Relaxed structures: F-43m BP(111)B on Pnma BaCO3(001)

8 cells of BP(111)B on 2 of BaCO3(001), with [10-1] along [100]; the film is strained by −2.0% and −4.0% in the plane and +0.8% along its normal. The learned potential PET-MAD placed the film on the substrate, for up to three pairs of terminations. DFT then relaxed up to 6 Å on each side of the interface, with the rest of the substrate held and the rest of the film rigid, and the same atoms of each slab alone.

The interface (72 B, 20 Ba, 20 C, 60 O and 72 P atoms), relaxed in r2SCAN+rVV10:
244
Lattice="0 6.2714 0 -10.6455 0 0 0 0 60.48" pbc="T T F"
O -6.656 0.773 7.684
O -1.334 0.773 7.684
Ba -9.315 1.686 7.783
Ba -3.992 1.686 7.783
O -7.778 3.624 8.55
O -2.456 3.624 8.55
O -5.533 3.614 8.554
O -0.21 3.614 8.554
C -6.654 0.594 8.945
C -1.331 0.594 8.945
C -6.656 3.666 9.173
C -1.334 3.666 9.173
O -7.766 0.542 9.611
O -5.538 0.532 9.605
O -2.444 0.542 9.611
O -0.215 0.532 9.605
O -6.657 3.779 10.469
O -1.334 3.779 10.469
Ba -9.316 4.746 10.583
Ba -3.993 4.746 10.583
Ba -6.653 1.553 12.051
Ba -1.33 1.553 12.051
O -9.316 2.549 12.205
O -3.993 2.549 12.205
O -10.436 5.743 12.95
O -8.194 5.743 12.95
O -5.113 5.743 12.95
O -2.871 5.743 12.95
C -9.315 2.607 13.492
C -3.992 2.607 13.492
C -9.315 5.742 13.598
C -3.992 5.742 13.598
O -10.436 2.607 14.14
O -8.194 2.607 14.14
O -5.113 2.607 14.14
O -2.871 2.607 14.14
O -9.315 5.693 14.892
O -3.992 5.693 14.892
Ba -6.653 4.678 15.027
Ba -1.331 4.678 15.027
Ba -9.315 1.594 16.523
Ba -3.992 1.594 16.523
O -6.653 0.578 16.658
O -1.331 0.578 16.658
O -7.774 3.664 17.409
O -5.532 3.664 17.409
O -2.452 3.664 17.409
O -0.21 3.664 17.409
C -6.653 0.529 17.951
C -1.331 0.529 17.951
C -6.653 3.665 18.058
C -1.331 3.665 18.058
O -7.774 0.528 18.6
O -5.532 0.528 18.6
O -2.452 0.528 18.6
O -0.21 0.528 18.6
O -6.653 3.714 19.351
O -1.331 3.714 19.351
Ba -9.315 4.729 19.486
Ba -3.992 4.729 19.486
Ba -6.653 1.542 20.982
Ba -1.331 1.542 20.982
O -9.315 2.558 21.117
O -3.992 2.558 21.117
O -10.436 5.743 21.869
O -8.194 5.743 21.869
O -5.113 5.743 21.869
O -2.871 5.743 21.869
C -9.315 2.607 22.411
C -3.992 2.607 22.411
C -9.315 5.742 22.517
C -3.992 5.742 22.517
O -10.436 2.607 23.059
O -8.194 2.607 23.059
O -5.113 2.607 23.059
O -2.871 2.607 23.059
O -9.32 5.679 23.804
O -3.985 5.667 23.801
Ba -6.65 4.694 23.943
Ba -1.338 4.685 23.953
O -1.254 0.75 25.321
Ba -9.303 1.636 25.44
Ba -3.992 1.558 25.437
O -6.642 0.667 25.497
O -7.763 3.723 26.297
O -5.521 3.692 26.289
C -1.308 0.245 26.523
O -0.476 3.49 26.63
C -6.646 0.585 26.797
C -6.634 3.739 26.948
O -2.405 5.949 26.879
O -0.28 0.3 27.281
O -2.542 2.927 27.339
O -5.527 0.534 27.422
O -7.767 0.572 27.416
C -1.363 3.295 27.501
O -6.635 3.872 28.215
Ba -9.154 4.873 28.333
Ba -4.168 4.87 28.436
O -0.947 3.615 28.77
B -1.276 3.438 30.132
B -6.738 0.303 30.616
P -3.184 0.292 31.192
P -8.523 3.43 31.232
P -8.491 0.301 31.445
P -5.863 1.831 31.411
P -0.582 1.964 31.413
P -3.06 3.423 31.381
P -0.578 4.9 31.445
P -5.873 5.035 31.455
B -1.447 0.297 31.973
B -4.026 1.821 31.978
B -9.387 1.918 32.015
B -6.795 3.425 32.014
B -9.375 4.944 32.037
B -4.02 5.036 31.998
B -6.728 0.304 32.349
B -1.411 3.424 32.37
P -1.405 0.298 33.996
P -9.398 1.866 34.018
P -4.059 1.866 33.999
P -6.728 3.431 34.021
P -9.395 5.001 34.028
P -4.059 4.994 34.008
P -6.729 0.298 34.195
P -1.414 3.43 34.207
B -10.272 0.298 34.71
B -4.916 0.296 34.728
B -2.295 1.839 34.747
B -7.624 1.886 34.739
B -10.25 3.432 34.75
B -4.942 3.43 34.703
B -7.62 4.98 34.74
B -2.292 5.024 34.746
P -10.267 0.299 36.691
P -4.944 0.299 36.691
P -7.606 1.867 36.691
P -2.283 1.867 36.691
P -10.267 3.435 36.691
P -4.944 3.435 36.691
P -7.606 5.002 36.691
P -2.283 5.002 36.691
B -8.484 0.299 37.37
B -3.162 0.299 37.37
B -5.823 1.867 37.37
B -0.5 1.867 37.37
B -8.484 3.435 37.37
B -3.162 3.435 37.37
B -5.823 5.003 37.37
B -0.5 5.003 37.37
P -8.493 0.299 39.326
P -3.17 0.299 39.326
P -5.832 1.867 39.326
P -0.509 1.867 39.326
P -8.493 3.435 39.326
P -3.17 3.435 39.326
P -5.832 5.002 39.326
P -0.509 5.002 39.326
B -6.71 0.299 40.005
B -1.387 0.299 40.005
B -9.371 1.867 40.005
B -4.049 1.867 40.005
B -6.71 3.435 40.005
B -1.387 3.435 40.005
B -9.371 5.003 40.005
B -4.049 5.003 40.005
P -6.719 0.299 41.96
P -1.396 0.299 41.96
P -9.38 1.867 41.96
P -4.057 1.867 41.96
P -6.719 3.435 41.96
P -1.396 3.435 41.96
P -9.38 5.002 41.96
P -4.057 5.002 41.96
B -10.259 0.299 42.639
B -4.936 0.299 42.639
B -7.597 1.867 42.639
B -2.275 1.867 42.639
B -10.259 3.435 42.639
B -4.936 3.435 42.639
B -7.597 5.003 42.639
B -2.275 5.003 42.639
P -10.267 0.299 44.595
P -4.944 0.299 44.595
P -7.606 1.867 44.595
P -2.283 1.867 44.595
P -10.267 3.435 44.595
P -4.944 3.435 44.595
P -7.606 5.002 44.595
P -2.283 5.002 44.595
B -8.484 0.299 45.274
B -3.162 0.299 45.274
B -5.823 1.867 45.274
B -0.5 1.867 45.274
B -8.484 3.435 45.274
B -3.162 3.435 45.274
B -5.823 5.003 45.274
B -0.5 5.003 45.274
P -8.493 0.299 47.229
P -3.17 0.299 47.229
P -5.832 1.867 47.229
P -0.509 1.867 47.229
P -8.493 3.435 47.229
P -3.17 3.435 47.229
P -5.832 5.002 47.229
P -0.509 5.002 47.229
B -6.71 0.299 47.908
B -1.387 0.299 47.908
B -9.371 1.867 47.908
B -4.049 1.867 47.908
B -6.71 3.435 47.908
B -1.387 3.435 47.908
B -9.371 5.003 47.908
B -4.049 5.003 47.908
P -6.703 0.301 49.887
P -1.39 0.302 49.855
P -9.362 1.874 49.854
P -4.042 1.865 49.853
P -6.713 3.438 49.855
P -1.381 3.436 49.887
P -9.365 5.001 49.853
P -4.04 5.009 49.854
B -10.246 0.302 50.478
B -4.907 0.301 50.542
B -7.587 1.878 50.542
B -2.266 1.861 50.541
B -10.229 3.437 50.542
B -4.923 3.438 50.478
B -7.588 4.997 50.541
B -2.264 5.014 50.542
P -10.257 0.304 52.513
P -4.934 3.44 52.513
P -4.799 0.304 52.569
P -2.334 1.78 52.574
P -7.654 1.96 52.574
P -10.122 3.44 52.569
P -7.657 4.916 52.574
P -2.332 5.096 52.574
B -8.427 0.303 52.77
B -5.83 1.833 52.778
B -0.508 1.912 52.779
B -3.104 3.439 52.77
B -5.831 5.048 52.779
B -0.507 4.968 52.778

The strained slab of F-43m BP(111)B alone (72 B and 72 P atoms), relaxed in r2SCAN+rVV10:
144
Lattice="0 6.2714 0 -10.6455 0 0 0 0 35.84" pbc="T T F"
B -4.062 1.878 6.851
B -9.385 5.013 6.851
P -0.524 1.877 7.388
P -5.847 5.013 7.388
P -8.525 0.27 7.662
P -3.203 0.35 7.662
P -5.813 1.878 7.655
P -3.203 3.407 7.662
P -8.526 3.485 7.662
P -0.49 5.013 7.655
B -6.688 0.244 8.238
B -1.366 0.376 8.238
B -9.459 1.877 8.233
B -1.365 3.379 8.237
B -6.688 3.512 8.238
B -4.137 5.014 8.233
B -4.07 1.879 8.586
B -9.393 5.013 8.586
P -6.721 0.308 10.243
P -1.399 0.311 10.243
P -9.383 1.878 10.242
P -6.721 3.447 10.243
P -1.399 3.444 10.243
P -4.061 5.013 10.242
P -4.063 1.878 10.426
P -9.386 5.013 10.426
B -7.6 1.877 10.934
B -2.277 5.013 10.934
B -10.274 0.332 10.969
B -4.951 0.287 10.969
B -2.253 1.877 10.968
B -10.275 3.423 10.969
B -4.952 3.468 10.969
B -7.576 5.014 10.968
P -10.261 0.31 12.918
P -4.938 0.31 12.918
P -7.599 1.878 12.918
P -2.277 1.878 12.918
P -10.261 3.445 12.918
P -4.938 3.445 12.918
P -7.599 5.013 12.918
P -2.277 5.013 12.918
B -8.478 0.31 13.598
B -3.155 0.31 13.598
B -5.816 1.878 13.598
B -0.494 1.878 13.598
B -8.478 3.446 13.598
B -3.155 3.446 13.598
B -5.816 5.014 13.598
B -0.494 5.014 13.598
P -8.486 0.31 15.553
P -3.164 0.31 15.553
P -5.825 1.878 15.553
P -0.502 1.878 15.553
P -8.486 3.445 15.553
P -3.164 3.445 15.553
P -5.825 5.013 15.553
P -0.502 5.013 15.553
B -6.704 0.31 16.232
B -1.381 0.31 16.232
B -9.365 1.878 16.232
B -4.042 1.878 16.232
B -6.704 3.446 16.232
B -1.381 3.446 16.232
B -9.365 5.014 16.232
B -4.042 5.014 16.232
P -6.712 0.31 18.188
P -1.389 0.31 18.188
P -9.374 1.878 18.188
P -4.051 1.878 18.188
P -6.712 3.445 18.188
P -1.389 3.445 18.188
P -9.374 5.013 18.188
P -4.051 5.013 18.188
B -10.252 0.31 18.866
B -4.929 0.31 18.866
B -7.591 1.878 18.866
B -2.268 1.878 18.866
B -10.252 3.446 18.866
B -4.929 3.446 18.866
B -7.591 5.014 18.866
B -2.268 5.014 18.866
P -10.261 0.31 20.822
P -4.938 0.31 20.822
P -7.599 1.878 20.822
P -2.277 1.878 20.822
P -10.261 3.445 20.822
P -4.938 3.445 20.822
P -7.599 5.013 20.822
P -2.277 5.013 20.822
B -8.478 0.31 21.501
B -3.155 0.31 21.501
B -5.816 1.878 21.501
B -0.494 1.878 21.501
B -8.478 3.446 21.501
B -3.155 3.446 21.501
B -5.816 5.014 21.501
B -0.494 5.014 21.501
P -8.486 0.31 23.456
P -3.164 0.31 23.456
P -5.825 1.878 23.456
P -0.502 1.878 23.456
P -8.486 3.445 23.456
P -3.164 3.445 23.456
P -5.825 5.013 23.456
P -0.502 5.013 23.456
B -6.704 0.31 24.135
B -1.381 0.31 24.135
B -9.365 1.878 24.135
B -4.042 1.878 24.135
B -6.704 3.446 24.135
B -1.381 3.446 24.135
B -9.365 5.014 24.135
B -4.042 5.014 24.135
P -6.697 0.312 26.115
P -1.384 0.313 26.083
P -9.356 1.885 26.081
P -4.035 1.876 26.081
P -6.707 3.448 26.083
P -1.374 3.447 26.115
P -9.358 5.012 26.081
P -4.033 5.02 26.081
B -10.239 0.313 26.706
B -4.917 3.449 26.706
B -4.9 0.312 26.769
B -7.58 1.889 26.77
B -2.259 1.872 26.769
B -10.223 3.447 26.769
B -7.582 5.008 26.769
B -2.258 5.025 26.77
P -10.25 0.315 28.741
P -4.928 3.451 28.741
P -4.793 0.315 28.796
P -2.328 1.791 28.801
P -7.648 1.971 28.802
P -10.115 3.451 28.796
P -7.65 4.926 28.801
P -2.325 5.106 28.802
B -8.42 0.314 28.997
B -5.823 1.844 29.005
B -0.501 1.923 29.006
B -3.097 3.45 28.997
B -0.501 4.979 29.005
B -5.824 5.059 29.006

The interface (72 B, 20 Ba, 20 C, 60 O and 72 P atoms), relaxed in r2SCAN+rVV10:
244
Lattice="0 6.2714 0 -10.6455 0 0 0 0 60.48" pbc="T T F"
O -6.656 0.773 6.67
O -1.334 0.773 6.67
Ba -9.315 1.686 6.769
Ba -3.992 1.686 6.769
O -7.778 3.624 7.535
O -5.533 3.614 7.54
O -2.456 3.624 7.535
O -0.21 3.614 7.54
C -6.654 0.594 7.931
C -1.331 0.594 7.931
C -6.656 3.666 8.159
C -1.334 3.666 8.159
O -7.766 0.542 8.597
O -5.538 0.532 8.591
O -2.444 0.542 8.597
O -0.215 0.532 8.591
O -6.657 3.779 9.455
O -1.334 3.779 9.455
Ba -9.316 4.746 9.569
Ba -3.993 4.746 9.569
Ba -6.653 1.553 11.037
Ba -1.33 1.553 11.037
O -9.316 2.549 11.191
O -3.993 2.549 11.191
O -10.436 5.743 11.936
O -8.194 5.743 11.936
O -5.113 5.743 11.936
O -2.871 5.743 11.936
C -9.315 2.607 12.478
C -3.992 2.607 12.478
C -9.315 5.742 12.584
C -3.992 5.742 12.584
O -10.436 2.607 13.126
O -8.194 2.607 13.126
O -5.113 2.607 13.126
O -2.871 2.607 13.126
O -9.315 5.693 13.878
O -3.992 5.693 13.878
Ba -6.653 4.678 14.013
Ba -1.331 4.678 14.013
Ba -9.315 1.594 15.509
Ba -3.992 1.594 15.509
O -6.653 0.578 15.644
O -1.331 0.578 15.644
O -7.774 3.664 16.395
O -5.532 3.664 16.395
O -2.452 3.664 16.395
O -0.21 3.664 16.395
C -6.653 0.529 16.937
C -1.331 0.529 16.937
C -6.653 3.665 17.044
C -1.331 3.665 17.044
O -7.774 0.528 17.586
O -5.532 0.528 17.586
O -2.452 0.528 17.586
O -0.21 0.528 17.586
O -6.653 3.714 18.337
O -1.331 3.714 18.337
Ba -9.315 4.729 18.472
Ba -3.992 4.729 18.472
Ba -6.653 1.542 19.968
Ba -1.331 1.542 19.968
O -9.315 2.558 20.103
O -3.992 2.558 20.103
O -10.436 5.743 20.855
O -8.194 5.743 20.855
O -5.113 5.743 20.855
O -2.871 5.743 20.855
C -9.315 2.607 21.397
C -3.992 2.607 21.397
C -9.315 5.742 21.503
C -3.992 5.742 21.503
O -10.436 2.607 22.045
O -8.194 2.607 22.045
O -5.113 2.607 22.045
O -2.871 2.607 22.045
O -9.315 5.695 22.79
O -3.992 5.695 22.79
Ba -6.654 4.684 22.941
Ba -1.331 4.679 22.949
Ba -9.317 1.623 24.425
Ba -3.994 1.62 24.423
O -6.66 0.626 24.542
O -1.331 0.621 24.544
O -7.768 3.677 25.316
O -5.532 3.682 25.318
O -2.453 3.673 25.338
O -0.219 3.672 25.347
C -6.657 0.515 25.84
C -1.333 0.515 25.842
C -6.652 3.714 25.981
C -1.338 3.722 26.007
O -5.533 0.465 26.448
O -7.774 0.477 26.461
O -2.455 0.468 26.454
O -0.213 0.477 26.457
O -6.655 3.841 27.244
O -1.343 3.878 27.269
Ba -4 4.749 27.282
Ba -9.312 4.754 27.287
P -2.146 1.64 30.344
P -4.874 0.016 30.397
P -10.2 0.11 30.39
P -10.194 3.165 30.389
P -4.874 3.255 30.397
P -7.478 4.781 30.389
B -0.411 1.639 31.333
B -5.752 4.771 31.357
B -3.446 0.747 31.58
B -4.995 1.639 31.564
B -3.442 2.523 31.581
B -8.784 3.888 31.599
B -10.33 4.769 31.58
B -8.794 5.666 31.6
P -0.425 1.636 33.303
P -5.752 4.771 33.315
P -8.438 0.027 33.402
P -3.111 0.111 33.392
P -5.712 1.635 33.385
P -8.434 3.248 33.401
P -3.11 3.16 33.393
P -0.392 4.771 33.395
B -6.627 0.061 34.024
B -1.304 0.078 34.022
B -9.296 1.638 34.023
B -6.625 3.21 34.025
B -1.302 3.194 34.023
B -3.973 4.771 34.019
B -3.973 1.635 34.175
B -9.298 4.772 34.181
P -6.628 0.068 36.025
P -1.305 0.068 36.025
P -9.289 1.636 36.025
P -3.967 1.636 36.025
P -6.628 3.204 36.025
P -1.305 3.204 36.025
P -9.289 4.771 36.025
P -3.967 4.771 36.025
B -10.168 0.068 36.704
B -4.845 0.068 36.704
B -7.507 1.636 36.704
B -2.184 1.636 36.704
B -10.168 3.204 36.704
B -4.845 3.204 36.704
B -7.507 4.772 36.704
B -2.184 4.772 36.704
P -10.177 0.068 38.66
P -4.854 0.068 38.66
P -7.515 1.636 38.66
P -2.192 1.636 38.66
P -10.177 3.204 38.66
P -4.854 3.204 38.66
P -7.515 4.771 38.66
P -2.192 4.771 38.66
B -8.394 0.068 39.339
B -3.071 0.068 39.339
B -5.732 1.636 39.339
B -0.41 1.636 39.339
B -8.394 3.204 39.339
B -3.071 3.204 39.339
B -5.732 4.772 39.339
B -0.41 4.772 39.339
P -8.402 0.068 41.294
P -3.08 0.068 41.294
P -5.741 1.636 41.294
P -0.418 1.636 41.294
P -8.402 3.204 41.294
P -3.08 3.204 41.294
P -5.741 4.771 41.294
P -0.418 4.771 41.294
B -6.619 0.068 41.973
B -1.297 0.068 41.973
B -9.281 1.636 41.973
B -3.958 1.636 41.973
B -6.619 3.204 41.973
B -1.297 3.204 41.973
B -9.281 4.772 41.973
B -3.958 4.772 41.973
P -6.628 0.068 43.929
P -1.305 0.068 43.929
P -9.289 1.636 43.929
P -3.967 1.636 43.929
P -6.628 3.204 43.929
P -1.305 3.204 43.929
P -9.289 4.771 43.929
P -3.967 4.771 43.929
B -10.168 0.068 44.608
B -4.845 0.068 44.608
B -7.507 1.636 44.608
B -2.184 1.636 44.608
B -10.168 3.204 44.608
B -4.845 3.204 44.608
B -7.507 4.772 44.608
B -2.184 4.772 44.608
P -10.177 0.068 46.563
P -4.854 0.068 46.563
P -7.515 1.636 46.563
P -2.192 1.636 46.563
P -10.177 3.204 46.563
P -4.854 3.204 46.563
P -7.515 4.771 46.563
P -2.192 4.771 46.563
B -8.394 0.068 47.242
B -3.071 0.068 47.242
B -5.732 1.636 47.242
B -0.41 1.636 47.242
B -8.394 3.204 47.242
B -3.071 3.204 47.242
B -5.732 4.772 47.242
B -0.41 4.772 47.242
P -8.415 0.069 49.188
P -3.066 0.071 49.237
P -0.39 1.613 49.189
P -5.712 1.662 49.19
P -8.389 3.206 49.237
P -3.092 3.205 49.188
P -5.713 4.749 49.189
P -0.389 4.798 49.19
B -6.602 0.07 49.65
B -1.28 3.205 49.65
B -1.29 0.07 49.925
B -9.261 1.645 49.926
B -3.938 1.633 49.926
B -6.613 3.206 49.925
B -9.261 4.769 49.926
B -3.939 4.78 49.926
P -6.599 0.072 51.501
P -1.276 3.208 51.501
P -1.311 0.074 52.019
P -3.924 1.618 52.014
P -9.247 1.665 52.014
P -6.633 3.21 52.019
P -9.247 4.754 52.014
P -3.924 4.801 52.014
B -10.141 0.073 52.212
B -4.818 3.209 52.212
B -4.998 0.074 52.52
B -7.39 1.478 52.517
B -2.068 1.805 52.52
B -10.321 3.21 52.52
B -2.067 4.613 52.517
B -7.39 4.941 52.52
P -6.592 0.074 53.895
P -1.27 3.21 53.895

The strained slab of F-43m BP(111)B alone (72 B and 72 P atoms), relaxed in r2SCAN+rVV10:
144
Lattice="0 6.2714 0 -10.6455 0 0 0 0 38.4" pbc="T T F"
P -4.885 0.031 7.36
P -10.208 0.103 7.361
P -2.155 1.635 7.353
P -10.208 3.166 7.362
P -4.886 3.238 7.361
P -7.477 4.772 7.354
B -0.413 1.634 8.338
B -5.735 4.771 8.338
B -3.473 0.749 8.582
B -5.005 1.635 8.571
B -3.472 2.52 8.583
B -8.795 3.886 8.584
B -10.327 4.772 8.572
B -8.794 5.657 8.583
P -0.425 1.635 10.301
P -5.746 4.771 10.3
P -8.435 0.024 10.391
P -3.113 0.112 10.39
P -5.712 1.635 10.387
P -8.434 3.247 10.391
P -3.112 3.159 10.39
P -0.389 4.771 10.388
B -6.624 0.058 11.019
B -1.303 0.076 11.018
B -9.295 1.636 11.017
B -6.624 3.213 11.019
B -1.303 3.194 11.019
B -3.971 4.771 11.017
B -3.973 1.636 11.175
B -9.295 4.771 11.175
P -6.626 0.068 13.022
P -1.304 0.068 13.022
P -9.288 1.636 13.022
P -3.965 1.636 13.022
P -6.626 3.204 13.022
P -1.304 3.204 13.022
P -9.288 4.771 13.022
P -3.965 4.771 13.022
B -10.166 0.068 13.701
B -4.843 0.068 13.701
B -7.505 1.636 13.701
B -2.182 1.636 13.701
B -10.166 3.204 13.701
B -4.843 3.204 13.701
B -7.505 4.772 13.701
B -2.182 4.772 13.701
P -10.175 0.068 15.656
P -4.852 0.068 15.656
P -7.513 1.636 15.656
P -2.191 1.636 15.656
P -10.175 3.204 15.656
P -4.852 3.204 15.656
P -7.513 4.771 15.656
P -2.191 4.771 15.656
B -8.392 0.068 16.335
B -3.069 0.068 16.335
B -5.73 1.636 16.335
B -0.408 1.636 16.335
B -8.392 3.204 16.335
B -3.069 3.204 16.335
B -5.73 4.772 16.335
B -0.408 4.772 16.335
P -8.4 0.068 18.291
P -3.078 0.068 18.291
P -5.739 1.636 18.291
P -0.416 1.636 18.291
P -8.4 3.204 18.291
P -3.078 3.204 18.291
P -5.739 4.771 18.291
P -0.416 4.771 18.291
B -6.618 0.068 18.97
B -1.295 0.068 18.97
B -9.279 1.636 18.97
B -3.956 1.636 18.97
B -6.618 3.204 18.97
B -1.295 3.204 18.97
B -9.279 4.772 18.97
B -3.956 4.772 18.97
P -6.626 0.068 20.925
P -1.304 0.068 20.925
P -9.288 1.636 20.925
P -3.965 1.636 20.925
P -6.626 3.204 20.925
P -1.304 3.204 20.925
P -9.288 4.771 20.925
P -3.965 4.771 20.925
B -10.166 0.068 21.604
B -4.843 0.068 21.604
B -7.505 1.636 21.604
B -2.182 1.636 21.604
B -10.166 3.204 21.604
B -4.843 3.204 21.604
B -7.505 4.772 21.604
B -2.182 4.772 21.604
P -10.175 0.068 23.56
P -4.852 0.068 23.56
P -7.513 1.636 23.56
P -2.191 1.636 23.56
P -10.175 3.204 23.56
P -4.852 3.204 23.56
P -7.513 4.771 23.56
P -2.191 4.771 23.56
B -8.392 0.068 24.239
B -3.069 0.068 24.239
B -5.73 1.636 24.239
B -0.408 1.636 24.239
B -8.392 3.204 24.239
B -3.069 3.204 24.239
B -5.73 4.772 24.239
B -0.408 4.772 24.239
P -8.413 0.069 26.185
P -3.064 0.071 26.234
P -0.388 1.613 26.185
P -5.71 1.662 26.186
P -8.387 3.206 26.234
P -3.09 3.205 26.185
P -5.711 4.749 26.185
P -0.388 4.798 26.186
B -6.6 0.07 26.647
B -1.278 3.205 26.647
B -1.288 0.07 26.922
B -9.26 1.645 26.923
B -3.936 1.633 26.922
B -6.611 3.206 26.922
B -9.259 4.769 26.922
B -3.937 4.78 26.923
P -6.597 0.072 28.498
P -1.275 3.208 28.498
P -1.309 0.074 29.015
P -3.922 1.618 29.011
P -9.245 1.665 29.011
P -6.632 3.21 29.015
P -9.245 4.754 29.011
P -3.922 4.801 29.011
B -10.139 0.073 29.209
B -4.816 3.209 29.209
B -4.996 0.074 29.516
B -7.388 1.478 29.514
B -2.066 1.805 29.517
B -10.319 3.21 29.516
B -2.065 4.613 29.514
B -7.389 4.941 29.517
P -6.591 0.074 30.892
P -1.268 3.21 30.892
